Relaxed crystal structures

Pd2TlIn (Fm-3m), relaxed in r2SCAN:
{"group": "Fm-3m", "cell": {"a": 6.64}, "sites": [["Pd", "8c", 0.25, 0.25, 0.25], ["In", "4a", 0, 0, 0], ["Tl", "4b", 0.5, 0.5, 0.5]]}

PdTl (Pm-3m), relaxed in r2SCAN:
{"group": "Pm-3m", "cell": {"a": 3.366}, "sites": [["Pd", "1a", 0, 0, 0], ["Tl", "1b", 0.5, 0.5, 0.5]]}

MgPdAs (Pnma), relaxed in r2SCAN:
{"group": "Pnma", "cell": {"a": 6.561, "b": 4.046, "c": 7.774}, "sites": [["Mg", "4c", 0.0261, 0.25, 0.6888], ["Pd", "4c", 0.16, 0.25, 0.0789], ["As", "4c", 0.7669, 0.25, 0.1116]]}

MgPdAs (F-43m), relaxed in PBEsol:
{"group": "F-43m", "cell": {"a": 6.021}, "sites": [["Pd", "4c", 0.25, 0.25, 0.25], ["Mg", "4b", 0.5, 0.5, 0.5], ["As", "4a", 0, 0, 0]]}

CaPdAs (P-6m2), relaxed in r2SCAN:
{"group": "P-6m2", "cell": {"a": 4.248, "c": 4.073}, "sites": [["Ca", "1a", 0, 0, 0], ["Pd", "1d", "1/3", "2/3", 0.5], ["As", "1f", "2/3", "1/3", 0.5]]}

Mg5Pd4As3 (P-43m), relaxed in r2SCAN:
{"group": "P-43m", "cell": {"a": 6.086}, "sites": [["Mg", "1a", 0, 0, 0], ["As", "3c", 0, 0.5, 0.5], ["Mg", "1b", 0.5, 0.5, 0.5], ["Mg", "3d", 0.5, 0, 0], ["Pd", "4e", 0.2558, 0.2558, 0.2558]]}

Mg3Pd4As4 (P-43m), relaxed in r2SCAN:
{"group": "P-43m", "cell": {"a": 5.936}, "sites": [["As", "1a", 0, 0, 0], ["As", "3c", 0, 0.5, 0.5], ["Mg", "3d", 0.5, 0, 0], ["Pd", "4e", 0.2692, 0.2692, 0.2692]]}

MgPd2Tl (Fm-3m), relaxed in r2SCAN:
{"group": "Fm-3m", "cell": {"a": 6.503}, "sites": [["Pd", "8c", 0.25, 0.25, 0.25], ["Mg", "4a", 0, 0, 0], ["Tl", "4b", 0.5, 0.5, 0.5]]}

CaPd2Tl (Fm-3m), relaxed in r2SCAN:
{"group": "Fm-3m", "cell": {"a": 6.786}, "sites": [["Pd", "8c", 0.25, 0.25, 0.25], ["Ca", "4a", 0, 0, 0], ["Tl", "4b", 0.5, 0.5, 0.5]]}

Mg3Pd4Tl (Im-3m), relaxed in r2SCAN:
{"group": "Im-3m", "cell": {"a": 6.414}, "sites": [["Tl", "2a", 0, 0, 0], ["Mg", "6b", 0, 0.5, 0.5], ["Pd", "8c", 0.25, 0.25, 0.25]]}
